Relaxed structures: amorphous SiO2/HfO2 with an oxide layer of 75% Sc and 25% Ca

Each slab has the added oxide between SiO2 below and HfO2 above. Learned potentials melted, quenched and relaxed it. DFT then relaxed only its middle, for up to 12 steps.

A slab (Ca2Hf24O107Sc6Si24), relaxed in r2SCAN:
163
Lattice="10.5 0 0 0 10.5 0 0 0 29" pbc="T T F"
O 0.461 9.756 5.402
O 0.655 1.933 5.508
O 9.621 7.134 5.598
O 3.019 0.403 5.835
O 9.746 4.379 5.902
Si 1.363 0.512 6.012
Si 9.87 8.713 6.096
O 8.379 9.39 6.086
Si 10.28 2.947 6.492
Si 9.252 5.818 6.545
O 5.738 10.232 6.515
Si 4.124 10.233 6.893
O 8.962 2.128 7.031
O 7.651 5.815 6.951
O 4.944 6.432 7.029
O 3.642 8.702 6.953
Si 7.14 9.61 7.143
O 2.16 6.698 7.492
O 0.056 8.493 7.549
O 1.25 0.537 7.628
Si 6.43 6.566 7.743
Si 3.674 7.267 7.664
O 0.745 3.134 7.808
O 6.796 8.162 7.806
O 10.139 5.967 7.902
Si 0.728 7.141 8.144
O 7.773 0.113 8.256
O 4.055 0.388 8.386
Si 8.644 1.46 8.482
Si 0.999 1.764 8.665
O 10.074 1.294 9.284
O 6.143 5.999 9.265
O 3.961 7.389 9.259
O 7.903 2.373 9.635
O 2.259 1.805 9.651
O 0.922 7.464 9.695
Si 3.351 0.606 9.78
Si 4.843 6.427 10.224
O 2.649 9.737 10.275
O 3.857 5.25 10.738
O 4.596 0.847 10.784
Si 8.303 2.708 11.185
O 9.138 4.114 11.285
Si 0.716 7.237 11.25
O 0.783 5.64 11.503
O 5.227 7.234 11.574
O 9.798 7.811 11.792
O 2.625 3.159 11.935
Si 2.374 9.56 11.865
O 6.928 2.803 12.011
O 9.157 1.653 12.078
Si 3.502 4.468 12.134
O 1.827 8.058 12.105
O 6.251 9.597 12.075
Si 4.991 0.12 12.164
Si 10.21 4.751 12.324
O 1.609 0.328 12.383
O 4.971 4.095 12.734
O 7.459 7.18 12.734
Si 6.093 8.061 12.651
O 3.808 9.602 12.709
Si 5.801 2.782 13.146
Si 9.018 7.36 13.146
O 5.004 1.361 13.188
Sc 1.618 2.087 13.25
O 0.348 3.694 13.345
O 2.921 5.382 13.386
O 9.512 5.8 13.401
Si 8.954 1.43 13.705
O 7.594 0.599 14.006
O 10.391 0.865 14.194
O 5.694 8.157 14.237
O 9.152 8.349 14.4
O 8.775 2.762 14.666
O 2.828 3.045 14.747
O 6.111 3.054 14.7
Si 2.935 4.724 14.896
Ca 6.532 5.435 14.988
Ca 3.675 9.124 15.244
Sc 10.099 4.247 15.314
Sc 6.971 9.565 15.329
Sc 10.32 9.755 15.407
O 4.37 5.03 15.632
O 1.6 5.175 15.711
O 1.741 10.045 15.797
O 5.371 0.268 15.873
O 8.587 5.279 15.858
Sc 7.326 2.002 16.025
O 8.556 0.041 16.149
Sc 4.256 2.407 16.109
O 5.729 3.072 17.213
O 6.686 8.806 17.312
O 10.482 3.874 17.392
O 8.132 3.057 17.46
O 10.392 9.103 17.504
O 3.459 1.152 17.581
O 3.227 3.719 17.561
O 6.735 5.909 17.628
O 3.521 9.081 17.559
O 3.323 6.332 17.748
O 10.496 1.088 17.801
O 10.393 6.336 17.76
O 6.951 0.875 17.941
Hf 4.903 5.005 17.939
Hf 1.601 5.12 17.945
Hf 8.697 5.076 17.907
Hf 1.703 10.324 17.878
Hf 5.183 10.305 18.028
Hf 8.796 10.414 18.14
Hf 6.892 2.572 19.146
Hf 6.833 7.617 19.081
Hf 3.338 2.477 19.239
Hf 10.305 2.613 19.17
Hf 10.378 7.748 19.168
Hf 3.401 7.754 19.195
O 1.646 8.897 19.318
O 1.562 3.691 19.43
O 8.56 8.866 19.357
O 5.114 3.744 19.505
O 5.211 8.889 19.468
O 1.774 1.113 19.609
O 5.073 1.163 19.616
O 8.661 3.822 19.603
O 1.626 6.407 19.636
O 5.11 6.391 19.581
O 8.559 6.426 19.55
O 8.69 1.24 19.686
O 3.382 2.299 21.296
O 6.884 2.3 21.297
O 10.385 2.298 21.299
O 3.386 7.55 21.294
O 6.888 7.551 21.293
O 10.388 7.551 21.293
O 3.386 5.023 21.492
O 6.883 5.022 21.491
O 10.382 5.023 21.493
O 3.384 10.272 21.489
O 6.887 10.274 21.491
O 10.385 10.271 21.493
Hf 1.634 0.886 21.781
Hf 5.136 0.887 21.778
Hf 8.636 0.888 21.782
Hf 1.634 6.136 21.777
Hf 5.135 6.138 21.778
Hf 8.632 6.136 21.779
Hf 3.384 3.55 22.881
Hf 6.882 3.55 22.881
Hf 10.383 3.55 22.883
Hf 3.384 8.8 22.879
Hf 6.886 8.801 22.879
Hf 10.385 8.798 22.88
O 1.634 7.505 23.248
O 5.137 7.506 23.249
O 8.635 7.505 23.25
O 1.635 2.255 23.254
O 5.134 2.254 23.251
O 8.636 2.256 23.254
O 1.634 4.696 23.304
O 5.134 4.696 23.306
O 8.631 4.696 23.307
O 1.635 9.946 23.306
O 5.134 9.946 23.303
O 8.634 9.947 23.308

A slab (Ca2Hf24O107Sc6Si24), relaxed in r2SCAN:
163
Lattice="10.5 0 0 0 10.5 0 0 0 29" pbc="T T F"
O 3.448 8.718 5.311
O 6.03 9.548 5.441
O 0.634 7.739 5.466
O 8.596 8.468 5.8
O 4.009 0.845 5.907
Si 2.166 7.961 6.037
Si 4.506 9.771 6.022
O 7.993 0.663 6.072
O 9.42 3.087 6.191
Si 7.485 9.611 6.214
O 9.349 5.873 6.282
O 2.666 6.396 6.263
O 3.148 3.468 6.375
Si 9.773 7.464 6.355
O 10.472 0.589 6.457
Si 9.185 1.55 6.751
Si 3.411 1.947 6.97
Si 9.834 4.478 6.996
Si 2.521 4.906 6.971
O 0.948 4.583 7.145
O 1.863 9.152 7.151
Si 1.078 0.036 7.513
O 2.069 1.305 7.628
O 4.611 9.432 7.62
O 7.209 9.273 7.777
O 10.144 7.732 7.932
O 4.399 2.02 8.267
O 3.348 5.159 8.328
O 8.902 1.745 8.351
O 9.188 4.302 8.485
Si 5.838 8.989 8.575
O 0.243 10.16 8.853
O 5.655 7.423 8.963
Si 10.286 8.69 9.266
Si 9.365 2.899 9.362
Si 4.744 1.074 9.627
O 5.72 10.185 9.652
Si 2.841 5.063 9.887
O 1.421 5.821 9.859
O 0.268 2.63 10.056
O 8.984 8.871 10.202
O 0.989 8.294 10.278
O 3.436 0.673 10.382
O 5.885 2.021 10.375
O 8.214 3.142 10.525
Si 5.293 6.85 10.456
O 4.046 5.851 10.621
O 2.509 3.72 10.738
Sc 8.31 5.331 11.026
O 6.61 6.171 10.988
Si 0.881 6.821 11.024
O 8.241 0.634 11.136
Si 7.27 1.923 11.155
O 9.829 6.506 11.217
Si 1.203 2.953 11.418
O 4.753 8.112 11.427
Si 8.548 9.595 11.584
Ca 2.277 10.19 11.879
O 7.19 8.845 11.976
O 0.149 3.941 12.245
O 1.897 6.937 12.227
O 1.611 1.749 12.352
Si 5.71 8.853 12.532
O 6.944 2.141 12.729
O 8.161 4.732 12.837
O 9.517 9.5 12.911
O 5.318 10.443 12.913
Sc 3.482 6.974 13.351
Si 9.592 4.267 13.451
Si 5.827 1.358 13.578
O 4.4 5.183 13.584
O 4.624 2.457 13.786
O 3.22 9.085 13.815
O 5.512 7.964 13.856
O 9.988 5.666 14.207
Si 4.895 3.997 14.486
O 9.301 3.135 14.556
Si 9.229 9.302 14.578
O 2.185 6.772 14.873
O 7.896 8.506 14.901
O 6.499 0.889 14.959
Ca 7.795 6.25 14.962
O 1.458 0.447 15.146
O 1.526 3.756 15.094
O 9.249 0.337 15.233
O 6.347 4.198 15.204
Sc 5.159 9.483 15.235
Hf 2.577 2.084 15.274
O 0.001 8.618 15.415
Sc 2.148 8.796 15.388
Sc 8.14 2.033 15.586
Hf 0.868 5.515 15.598
O 4.051 3.686 15.863
O 4.136 0.736 16.07
O 4.023 8.388 16.373
Hf 0.162 0.505 16.758
O 9.446 6.221 16.869
O 1.674 2.01 17.12
O 6.673 6.005 17.218
O 6.754 2.487 17.263
Hf 5.498 4.238 17.266
O 1.441 6.447 17.328
O 1.423 9.396 17.346
O 9.254 1.887 17.402
O 6.207 9.541 17.372
Hf 5.319 0.962 17.68
Hf 10.369 7.838 17.665
Sc 5.155 7.485 17.785
O 9.338 9.698 17.792
O 4.17 5.616 17.9
O 4.381 2.762 18.271
Hf 8.044 5.883 18.78
O 3.888 0.444 18.948
Hf 2.535 2.324 18.898
Hf 8.071 2.663 18.892
Hf 2.533 6.075 18.915
Hf 7.675 9.331 18.858
O 9.171 4.266 18.979
Hf 2.568 9.451 18.987
O 8.989 7.628 19.099
O 3.736 7.824 19.128
O 6.612 4.225 19.248
O 6.881 0.74 19.299
O 1.79 4.179 19.302
O 6.523 7.676 19.35
O 1.317 0.686 19.416
O 1.181 7.766 19.399
O 2.511 2.462 21.021
O 7.761 2.451 21.022
O 2.513 5.95 21.016
O 7.762 5.954 21.019
O 7.763 9.447 21.021
O 2.513 9.453 21.02
O 5.235 2.451 21.215
O 10.483 2.456 21.212
O 5.237 5.951 21.212
O 10.486 5.953 21.209
O 5.237 9.45 21.212
O 10.489 9.456 21.215
Hf 1.101 0.707 21.505
Hf 6.352 0.7 21.506
Hf 1.104 4.205 21.502
Hf 6.352 4.202 21.505
Hf 1.104 7.702 21.5
Hf 6.355 7.7 21.505
Hf 3.767 2.453 22.603
Hf 9.017 2.453 22.605
Hf 3.768 5.95 22.601
Hf 9.02 5.951 22.602
Hf 3.768 9.45 22.602
Hf 9.018 9.451 22.604
O 2.474 0.708 22.974
O 4.915 0.699 23.028
O 7.724 0.702 22.975
O 10.165 0.704 23.03
O 2.476 4.208 22.978
O 4.917 4.201 23.029
O 7.727 4.205 22.975
O 10.168 4.203 23.028
O 2.476 7.702 22.972
O 4.917 7.7 23.029
O 7.727 7.703 22.979
O 10.168 7.701 23.025

A slab (Ca2Hf24O107Sc6Si24), relaxed in r2SCAN:
163
Lattice="10.5 0 0 0 10.5 0 0 0 28" pbc="T T F"
O 0.962 0.732 5.148
O 6.463 9.793 5.094
O 8.982 10.395 5.155
O 8.366 7.775 5.332
O 3.79 0.089 5.376
O 9.45 2.54 5.396
O 7.145 3.904 5.475
O 9.337 5.275 5.705
Si 7.912 9.303 5.673
Si 9.97 1.032 5.755
O 4.889 5.607 5.778
O 4.597 8.189 5.823
Si 5.062 9.721 5.932
Si 2.286 0.317 6.012
O 4.737 3.018 6.018
Si 8.681 3.822 6.043
Si 5.747 4.28 6.21
Si 9.066 6.73 6.387
Si 4.341 6.861 6.683
O 0.046 7.358 6.717
O 1.889 9.407 6.724
O 2.49 1.681 6.885
O 2.732 6.909 7.029
Si 3.699 2.698 7.208
Si 1.471 7.931 7.281
O 7.829 9.237 7.307
O 9.979 0.842 7.371
O 5.452 10.163 7.471
O 8.011 6.479 7.647
O 8.748 3.639 7.663
O 3.157 4.156 7.748
O 6.177 4.528 7.761
O 5.326 6.929 7.993
O 4.516 2.015 8.427
O 0.675 4.201 8.387
Si 6.609 5.971 8.367
Si 6.807 9.943 8.362
O 7.688 0.757 8.816
Si 9.331 0.841 8.871
O 1.283 8.3 8.883
Si 9.698 3.76 8.965
Si 2.167 4.244 9.086
O 9.731 2.256 9.594
O 6.734 8.988 9.685
O 9.966 10.071 9.687
Si 4.312 2.319 9.948
O 6.658 5.899 9.921
O 2.748 2.894 9.985
O 9.1 4.822 10.084
Si 0.899 9.366 10.054
O 1.894 0.163 10.293
O 5.401 3.403 10.408
O 2.125 5.194 10.362
O 4.359 0.928 10.807
Si 7.945 5.675 10.86
Si 7.109 8.454 11.201
O 8.272 7.221 11.26
Si 2.865 0.649 11.495
O 1.018 8.592 11.492
Si 5.824 3.861 11.905
O 5.78 7.966 11.941
Sc 2.222 3.913 12.008
O 7.168 4.826 12.024
O 7.765 9.701 12.018
O 2.782 1.937 12.454
O 4.504 4.621 12.5
O 3.089 9.881 12.518
O 0.425 3.175 12.639
O 6.175 2.539 12.7
Si 2.096 8.562 12.732
O 3.042 7.254 12.865
O 9.698 0.69 13.022
Sc 5.005 6.579 13.131
Ca 5.131 0.641 13.311
Si 8.396 10.253 13.416
Si 10.147 2.124 13.581
O 2.176 4.682 13.878
O 7.278 0.662 14.138
O 8.949 3.115 14.109
O 1.415 8.557 14.193
O 8.936 9.042 14.348
O 6.606 6.902 14.454
Hf 7.036 2.769 14.621
Sc 4.038 3.982 14.846
Sc 0.445 4.203 14.809
O 6.02 4.518 14.779
Sc 2.105 6.668 14.819
O 0.506 2.042 15.015
O 4.057 6.091 14.972
O 10.385 6.086 15.002
O 5.043 2.109 15.088
Sc 8.448 7.318 15.067
Ca 0.195 9.252 16.069
Hf 5.754 6.164 16.198
O 1.768 4.608 16.433
O 7.252 3.05 16.564
O 6.904 7.942 16.666
O 9.225 0.521 16.786
O 1.645 7.41 16.802
O 4.378 3.972 16.876
O 9.784 3.97 16.916
O 9.389 7.439 16.886
O 4.116 0.445 17.032
O 6.576 0.375 16.967
O 4.419 7.539 17.016
Hf 0.072 1.91 17.101
Hf 5.431 2.114 17.247
O 1.255 0.187 17.337
Hf 0.191 5.85 17.297
Hf 5.401 9.297 17.447
O 6.99 5.569 17.732
O 1.642 2.465 18.302
Hf 8.068 3.869 18.284
Hf 2.854 4.109 18.296
Hf 8.016 0.436 18.411
Hf 2.938 7.287 18.414
Hf 8.038 7.562 18.415
Hf 2.757 0.671 18.458
O 9.367 2.154 18.819
O 6.798 2.259 18.79
O 1.563 5.715 18.759
O 4.071 2.298 18.868
O 4.091 5.724 18.898
O 9.279 5.753 18.871
O 3.746 9.217 18.868
O 6.66 9.17 18.919
O 9.22 9.209 18.888
O 2.866 0.478 20.545
O 8.119 0.484 20.53
O 8.119 3.98 20.531
O 2.869 7.466 20.544
O 8.121 7.478 20.528
O 2.866 3.967 20.551
O 0.144 0.48 20.74
O 5.389 0.48 20.728
O 0.144 3.978 20.743
O 5.391 3.978 20.734
O 0.147 7.48 20.735
O 5.393 7.476 20.724
Hf 4.271 2.228 21.03
Hf 9.528 2.23 21.022
Hf 4.274 5.726 21.029
Hf 9.53 5.73 21.018
Hf 4.276 9.226 21.022
Hf 9.531 9.23 21.02
Hf 1.611 0.476 22.131
Hf 6.86 0.48 22.113
Hf 1.609 3.975 22.136
Hf 6.863 3.98 22.116
Hf 1.611 7.475 22.129
Hf 6.862 7.479 22.11
O 2.902 2.22 22.509
O 5.711 2.23 22.55
O 8.15 2.233 22.488
O 2.902 5.724 22.504
O 5.712 5.733 22.55
O 8.151 5.734 22.483
O 2.903 9.221 22.492
O 5.711 9.23 22.543
O 8.15 9.23 22.48
O 0.459 2.227 22.559
O 0.459 5.73 22.556
O 0.46 9.227 22.557

A slab (Ca2Hf24O107Sc6Si24), relaxed in r2SCAN:
163
Lattice="10.5 0 0 0 10.5 0 0 0 29" pbc="T T F"
O 3.967 4.629 5.324
O 3.258 1.998 5.56
O 1.226 3.705 5.616
O 4.621 7.228 5.657
Si 2.859 3.557 5.919
O 6.643 5.344 5.987
Si 5.016 5.669 6.071
O 6.356 9.007 6.322
O 9.648 1.973 6.388
O 9.304 4.615 6.367
O 8.404 7.239 6.425
O 3.869 9.921 6.376
O 8.76 9.915 6.549
Si 10.417 3.417 6.598
Si 4.815 8.59 6.591
Si 3.644 0.997 6.806
Si 8.084 5.656 6.752
Si 7.81 8.662 6.954
Si 8.967 0.831 7.337
O 5.014 1.647 7.395
O 2.965 3.715 7.531
O 4.716 5.544 7.649
O 2.458 1.23 7.949
O 7.546 1.38 7.895
O 0.539 3.223 8.117
O 4.599 8.04 8.121
O 2.336 6.853 8.305
O 8.011 5.58 8.381
Si 6.07 1.26 8.542
Si 2.073 2.758 8.483
Si 3.93 6.607 8.547
O 9.85 0.458 8.631
O 7.625 8.585 8.587
O 5.637 10.237 8.911
O 10.43 6.488 9.105
O 0.984 8.976 9.196
Si 1.246 7.378 9.429
Si 9.021 5.727 9.626
O 6.21 2.497 9.657
Si 6.683 9.279 9.707
Si 0.276 10.278 9.814
O 2.568 3.135 9.963
O 4.295 6.179 10.042
O 8.593 4.199 10.23
O 1.447 0.619 10.581
O 7.473 10.316 10.604
Si 7.181 3.41 10.666
O 5.848 8.302 10.697
O 8.62 6.704 10.884
O 1.67 7.078 10.926
O 9.898 9.748 11.113
O 6.141 4.608 11.242
Si 4.839 5.529 11.381
Si 2.741 3.272 11.54
O 7.565 2.444 11.878
O 3.528 4.664 11.95
Sc 2.556 0.156 12.145
O 1.218 3.269 12.148
O 3.572 2.037 12.212
Si 5.167 8.436 12.167
O 3.608 8.946 12.234
Sc 7.41 0.505 12.361
Si 9.051 6.602 12.429
O 4.925 6.769 12.501
O 9.772 5.151 12.661
Si 10.036 9.425 12.682
Ca 2.393 6.835 12.802
O 10.107 7.783 12.886
O 6.027 9.474 13.083
Si 0.195 3.96 13.193
O 0.904 10.103 13.294
O 7.745 6.696 13.364
O 8.822 10.07 13.529
O 9.826 2.691 13.833
O 7.043 1.53 14.235
Sc 4.458 2.15 14.227
O 1.21 4.716 14.219
O 2.998 0.673 14.329
Si 8.349 2.414 14.667
O 3.664 3.801 14.797
Sc 0.887 1.064 14.898
O 7.795 3.869 15.029
Hf 7.311 5.76 15.03
Ca 6.94 9.961 15.377
Si 2.215 4.197 15.45
O 9.026 1.54 15.906
O 1.585 2.74 15.902
O 5.666 6.239 15.915
O 4.934 1.249 15.991
O 5.043 8.896 15.981
Hf 3.559 10.178 16.083
O 8.664 6.505 16.156
O 1.463 0.122 16.439
O 2.138 5.479 16.422
Hf 5.239 7.334 17.498
O 6.936 0.545 17.678
O 7.127 8.44 17.656
O 3.278 8.482 17.66
O 7.028 3.095 17.843
O 3.583 0.537 17.916
Sc 1.845 1.748 17.882
Hf 8.631 1.753 17.907
O 3.556 3.074 17.868
Sc 1.983 6.809 17.929
Hf 5.265 1.793 18.04
O 10.471 2.669 17.986
Hf 8.602 6.99 18.044
O 0.03 7.852 17.951
O 3.933 6.008 18.438
O 6.706 6.018 18.466
O 9.051 0.072 18.954
O 9.054 5.253 19.009
O 1.555 0.074 19.226
O 1.528 5.277 19.159
Hf 6.99 9.66 19.268
Hf 3.396 4.335 19.363
Hf 7.138 4.347 19.401
Hf 0.093 9.235 19.395
Hf 3.445 9.592 19.404
O 5.307 0.35 19.543
Hf 0.059 3.97 19.466
O 5.27 8.325 19.613
O 1.831 2.854 19.815
O 8.686 2.865 19.813
O 5.296 3.336 19.758
O 1.874 8.114 19.833
O 8.674 8.199 19.818
O 0.022 1.108 21.402
O 3.527 1.109 21.407
O 7.024 1.111 21.405
O 0.025 6.358 21.402
O 3.526 6.359 21.405
O 7.02 6.359 21.407
O 0.026 3.634 21.597
O 3.528 3.636 21.598
O 7.021 3.636 21.599
O 0.024 8.886 21.597
O 3.527 8.885 21.598
O 7.023 8.887 21.596
Hf 1.777 2.52 21.885
Hf 5.274 2.518 21.889
Hf 8.773 2.52 21.887
Hf 1.775 7.771 21.884
Hf 5.275 7.769 21.887
Hf 8.774 7.771 21.886
Hf 0.026 5.105 22.985
Hf 3.526 5.105 22.988
Hf 7.024 5.104 22.991
Hf 0.026 10.358 22.986
Hf 3.527 10.355 22.989
Hf 7.025 10.356 22.989
O 5.278 1.149 23.365
O 8.777 1.15 23.361
O 1.771 1.151 23.359
O 1.778 3.957 23.412
O 5.273 3.955 23.42
O 8.774 3.956 23.413
O 1.772 6.399 23.355
O 5.275 6.398 23.363
O 8.776 6.397 23.356
O 1.777 9.21 23.41
O 5.276 9.206 23.416
O 8.774 9.207 23.412

A slab (Ca2Hf24O107Sc6Si24), relaxed in r2SCAN:
163
Lattice="10.5 0 0 0 10.5 0 0 0 29" pbc="T T F"
O 2.502 4.258 5.304
O 5.231 5.897 5.526
O 10.445 3.09 5.722
Si 3.899 4.96 5.953
O 7.493 2.953 6.147
O 7.966 6.501 6.182
Si 1.437 3.488 6.317
O 4.702 3.563 6.281
Si 9.06 3.06 6.662
Si 6.396 6.218 6.67
O 0.376 6.528 6.695
O 3.147 6.063 6.926
O 2.119 2.193 6.981
Si 6.14 3.351 7.03
Si 9.309 6.097 7.065
O 9.16 4.525 7.307
O 5.918 7.503 7.525
O 6.425 4.864 7.607
Si 1.668 5.991 7.616
O 9.197 1.808 7.696
O 1.319 4.409 7.677
O 5.834 2.175 8.1
O 3.481 0.656 8.346
O 5.696 10.062 8.264
Si 2.323 1.757 8.533
O 9.209 6.753 8.514
Si 6.169 8.598 8.685
Si 5.029 0.92 8.764
O 7.749 8.847 8.876
O 0.892 1.212 9.055
O 1.892 6.64 9.096
Si 9.854 1.72 9.178
O 3.089 2.922 9.374
Si 8.79 7.844 9.617
O 9.701 3.158 9.83
O 5.223 8.131 9.927
O 9.139 0.609 10.092
O 10.053 8.697 10.136
Ca 8.176 4.515 10.275
O 5.32 1.098 10.373
Si 1.926 6.159 10.656
O 8.11 7.029 10.85
Si 3.054 3.259 10.952
O 2.112 4.581 10.966
O 3.294 9.71 11.009
Si 4.139 8.312 11.126
Si 9.871 10.046 11.051
O 3.112 7.063 11.249
O 0.506 6.43 11.416
O 0.819 10.437 11.615
O 2.585 1.85 11.652
O 4.405 3.763 11.695
Si 2.369 0.242 11.868
O 7.555 2.757 12.048
Sc 6.091 1.312 12.201
O 8.846 9.761 12.251
O 9.183 4.72 12.363
O 4.999 8.219 12.462
Sc 8.259 7.998 12.641
Si 10.368 5.791 12.76
Si 8.584 3.359 13.126
Si 4.765 3.913 13.317
O 2.731 10.417 13.419
O 9.806 2.362 13.5
O 6.086 10.284 13.536
O 0.96 4.979 13.583
O 5.733 5.126 13.596
O 9.675 6.96 13.641
O 5.217 2.383 13.682
Si 5.606 8.779 13.853
O 6.934 7.814 14.095
O 3.322 3.978 14.19
O 7.967 3.854 14.532
O 0.498 0.361 14.624
Si 1.828 9.958 14.7
Si 1.854 4.385 14.768
O 1.644 8.338 14.848
Si 10.442 1.848 14.905
Sc 7.161 5.873 14.94
O 4.573 8.492 15.058
O 1.214 2.906 15.23
Ca 3.867 2.063 15.655
O 1.974 5.518 15.913
Sc 10.373 7.303 15.939
O 9.279 1.66 16.037
O 2.678 10.411 16.001
Sc 7.357 2.73 16.122
O 8.919 5.945 16.157
O 5.564 3.408 16.25
Hf 3.179 7.836 16.279
O 6.086 6.188 16.44
O 9.588 8.949 16.538
O 7.114 1.177 17.454
O 1.584 8.437 17.504
Hf 9.006 0.005 17.572
O 3.7 6.356 17.65
Hf 5.435 4.877 17.691
O 4.035 1.067 17.811
O 3.599 3.764 17.769
O 7.52 3.925 17.78
O 0.415 6.335 17.81
O 4.113 8.944 17.818
O 0.46 0.64 17.922
O 0.442 3.707 17.908
O 7.312 9.204 17.942
Sc 9.293 5.06 17.99
Hf 2.289 10.361 18.114
Hf 2.027 5.066 18.195
Hf 5.682 10.394 18.314
O 5.804 6.583 19.193
O 8.994 1.317 19.276
Hf 0.334 2.317 19.347
O 8.967 6.566 19.291
Hf 0.496 7.776 19.287
Hf 3.889 2.497 19.375
Hf 7.423 2.581 19.376
Hf 4.008 7.583 19.398
Hf 7.471 7.809 19.387
O 2.196 1.352 19.562
O 5.742 1.317 19.701
O 5.598 3.86 19.662
O 2.186 6.539 19.663
O 9.346 9.084 19.672
O 9.156 3.779 19.84
O 2.184 9.133 19.813
O 2.188 3.849 19.861
O 5.601 9.077 19.882
O 0.428 2.697 21.463
O 3.926 2.697 21.463
O 7.428 2.7 21.462
O 0.429 7.948 21.465
O 3.927 7.948 21.466
O 7.431 7.949 21.465
O 0.434 5.225 21.66
O 3.933 5.224 21.659
O 7.433 5.226 21.657
O 0.432 10.473 21.659
O 3.932 10.473 21.659
O 7.432 10.475 21.656
Hf 2.182 4.109 21.949
Hf 5.683 4.111 21.947
Hf 9.183 4.111 21.947
Hf 5.682 9.361 21.948
Hf 9.182 9.361 21.949
Hf 2.181 9.36 21.951
Hf 0.432 1.446 23.047
Hf 3.933 1.447 23.047
Hf 7.433 1.447 23.046
Hf 0.434 6.696 23.049
Hf 3.934 6.694 23.049
Hf 7.434 6.696 23.049
O 2.179 2.739 23.422
O 5.68 2.741 23.418
O 9.18 2.741 23.418
O 2.179 7.989 23.424
O 5.68 7.99 23.421
O 9.182 7.99 23.422
O 2.183 0.298 23.473
O 5.684 0.299 23.472
O 9.182 0.299 23.473
O 2.185 5.548 23.474
O 5.685 5.549 23.473
O 9.184 5.549 23.473

A slab (Ca2Hf24O107Sc6Si24), relaxed in r2SCAN:
163
Lattice="10.5 0 0 0 10.5 0 0 0 29" pbc="T T F"
O 4.016 4.548 5.47
O 9.2 5.596 5.542
O 1.372 5.433 5.59
O 3.246 7.139 5.65
O 5.059 8.904 5.551
O 6.581 5.103 5.676
O 7.426 7.683 5.715
O 5.934 2.507 5.834
O 7.062 10.428 5.788
O 8.515 2.015 5.937
O 2.529 9.743 5.928
O 0.161 3.307 6.11
Si 5.436 4.038 6.142
Si 2.9 5.617 6.058
Si 7.759 6.128 6.125
O 0.315 0.647 6.24
Si 3.629 8.592 6.222
Si 6.535 8.962 6.217
Si 0.003 4.905 6.263
Si 7.073 1.446 6.368
Si 9.963 1.967 6.64
Si 1.467 10.311 7.013
O 2.956 5.472 7.683
O 7.894 6.068 7.736
O 0.84 8.974 7.732
O 5.168 4.098 7.757
O 10.377 5.223 7.862
O 3.792 8.636 7.858
O 6.391 8.9 7.856
O 7.075 1.338 7.986
O 2.117 0.875 8.087
O 5.305 6.587 8.216
O 9.82 1.981 8.26
Si 4.356 5.309 8.481
O 4.625 1.343 8.566
Si 5.158 8.145 8.599
Si 9.157 5.873 8.715
O 9.509 7.456 9.075
Si 10.456 8.796 9.144
Si 6.081 1.611 9.216
Si 3.197 1.128 9.264
O 6.386 3.139 9.628
O 9.772 10.262 9.603
Si 9.752 1.436 9.768
O 8.664 4.852 9.878
O 2.897 2.505 10.037
O 4.389 5.123 10.114
O 5.126 8.394 10.151
O 0.96 8.328 10.318
O 3.341 10.39 10.33
Si 7.674 3.678 10.441
O 6.239 0.685 10.549
O 8.541 2.273 10.535
O 0.511 1.956 10.63
Si 1.72 2.979 11.059
O 1.563 4.581 11.075
Si 4.144 9.224 11.103
O 6.787 4.451 11.616
Si 5.224 4.948 11.597
O 3.045 8.182 11.726
Si 1.431 8.61 11.821
Si 6.106 0.524 12.181
Sc 2.762 5.682 12.154
O 4.907 6.365 12.303
O 5.114 9.682 12.319
O 1.168 10.072 12.274
O 4.093 4.087 12.42
O 2.015 2.523 12.584
O 7.535 0.174 12.869
O 5.366 1.694 12.933
O 0.959 7.398 12.852
Sc 0.796 1.112 13.393
O 9.484 2.048 13.463
Sc 3.756 2.452 13.765
Si 8.591 0.836 13.964
Ca 4.822 7.817 14.045
O 2.384 5.859 14.248
O 9.767 10.203 14.276
Si 1.615 7.312 14.396
O 2.637 8.53 14.544
O 2.35 1.071 14.649
O 4.848 9.854 15.168
O 7.76 1.015 15.353
O 4.114 3.297 15.513
O 0.546 7.411 15.6
Sc 9.565 8.806 15.617
O 7.689 8.451 15.806
Sc 2.977 10.137 15.809
Sc 3.38 5.081 15.966
O 4.506 6.699 15.954
Hf 6.489 10.117 16.082
O 5.912 1.005 17.388
O 2.705 1.034 17.459
O 10.006 1.006 17.5
Ca 8.035 2.37 17.496
O 2.708 8.877 17.527
O 9.989 3.647 17.618
O 2.661 3.683 17.612
O 6.008 3.659 17.643
O 2.574 6.281 17.571
O 9.753 8.897 17.609
O 9.629 6.411 17.699
O 6.283 6.43 17.796
O 6.115 8.955 17.752
Hf 4.428 2.439 17.858
Hf 4.468 7.426 17.893
Hf 0.958 2.277 18.028
Hf 0.897 7.448 18.002
Hf 7.932 7.507 18.108
Hf 9.707 10.3 19.149
O 7.914 0.753 19.159
Hf 6.254 4.891 19.199
Hf 9.65 4.871 19.177
Hf 2.725 10.183 19.195
Hf 2.644 4.933 19.253
O 4.386 6.038 19.344
Hf 6.139 10.323 19.281
O 4.403 0.907 19.385
O 1.015 0.847 19.507
O 0.918 6.064 19.463
O 7.973 6.078 19.532
O 4.362 3.523 19.627
O 7.958 3.592 19.605
O 0.977 8.776 19.575
O 4.379 8.805 19.624
O 0.994 3.514 19.681
O 7.977 8.79 19.65
O 2.691 4.682 21.31
O 6.193 4.684 21.309
O 9.691 4.682 21.308
O 2.69 9.935 21.321
O 6.193 9.934 21.319
O 9.689 9.934 21.324
O 2.691 2.154 21.508
O 6.189 2.155 21.509
O 9.69 2.155 21.51
O 2.691 7.408 21.514
O 6.19 7.407 21.513
O 9.691 7.407 21.514
Hf 0.941 3.269 21.791
Hf 4.44 3.268 21.793
Hf 7.939 3.269 21.791
Hf 0.941 8.522 21.806
Hf 4.441 8.52 21.803
Hf 7.941 8.521 21.805
Hf 2.69 0.685 22.903
Hf 6.19 0.683 22.902
Hf 9.689 0.687 22.905
Hf 2.69 5.93 22.896
Hf 6.19 5.93 22.896
Hf 9.69 5.929 22.896
O 0.941 1.83 23.32
O 4.439 1.828 23.324
O 7.938 1.83 23.322
O 0.94 4.634 23.266
O 4.442 4.634 23.266
O 7.943 4.635 23.266
O 0.941 7.074 23.325
O 4.439 7.074 23.326
O 7.938 7.075 23.324
O 0.941 9.889 23.281
O 4.445 9.886 23.277
O 7.939 9.888 23.28
